Relaxed structures from a DFT study of the aqueous equilibrium [In(NO3)(H2O)5]²⁺ + NO3⁻ ⇌ [In(NO3)2(H2O)4]⁺ + H2O; ligand, in any protonation state: nitrate

They can include metastable forms and fragments. Learned potentials proposed many of the starting structures.

A dissolved species with 12 outer waters (32 H, 1 In, 2 N and 22 O atoms, charge +1, singlet), relaxed in B3LYP-D4 in a continuum of water:
57
pbc="F F F"
In 0.084 -0.697 -0.726
O 1.599 -2.024 -1.741
N 2.067 -2.877 -0.9
O 2.928 -3.67 -1.267
O 1.61 -2.851 0.255
O 1.186 1.018 -2.774
N 0.306 0.502 -3.483
O 0.086 0.844 -4.639
O -0.397 -0.439 -2.959
O -1.174 1.066 -0.677
O -0.573 -0.926 1.419
O -1.263 -2.401 -0.995
O 1.845 0.289 0.044
H -0.974 1.701 0.069
H -2.159 0.862 -0.63
H -0.514 -0.08 1.894
H -0.069 -1.578 1.976
H -2.202 -2.198 -1.329
H -1.366 -2.925 -0.184
H 1.859 1.293 -0.024
H 2.01 0.072 1.01
O 4.635 1.006 3.052
H 4.151 1.857 2.901
H 5.003 1.078 3.946
O -3.747 0.527 -0.613
H -4.052 0.372 0.295
H -3.804 -0.355 -1.062
O -5.489 -3.828 -1.738
H -5.172 -4.593 -1.232
H -6.298 -3.551 -1.278
O 1.903 2.929 0.021
H 1.969 3.302 -0.891
H 0.985 3.1 0.331
O 2.105 3.679 -2.62
H 1.745 2.821 -2.925
H 1.47 4.343 -2.929
O 0.883 -2.58 3.003
H 0.512 -2.908 3.837
H 1.201 -3.364 2.527
O -3.617 -1.841 -1.918
H -4.295 -2.557 -1.857
H -3.434 -1.68 -2.878
O -0.57 2.821 1.214
H -0.217 2.465 2.072
H -1.216 3.507 1.437
O 3.052 3.213 2.574
H 2.237 2.898 3.017
H 2.807 3.198 1.623
O 0.664 1.835 3.385
H 0.234 1.679 4.238
H 1.18 1.013 3.175
O 2.247 -0.201 2.605
H 3.169 0.02 2.882
H 2.016 -1.109 2.888
O -2.735 -1.198 -4.397
H -2.55 -1.94 -4.993
H -1.862 -0.943 -4.031
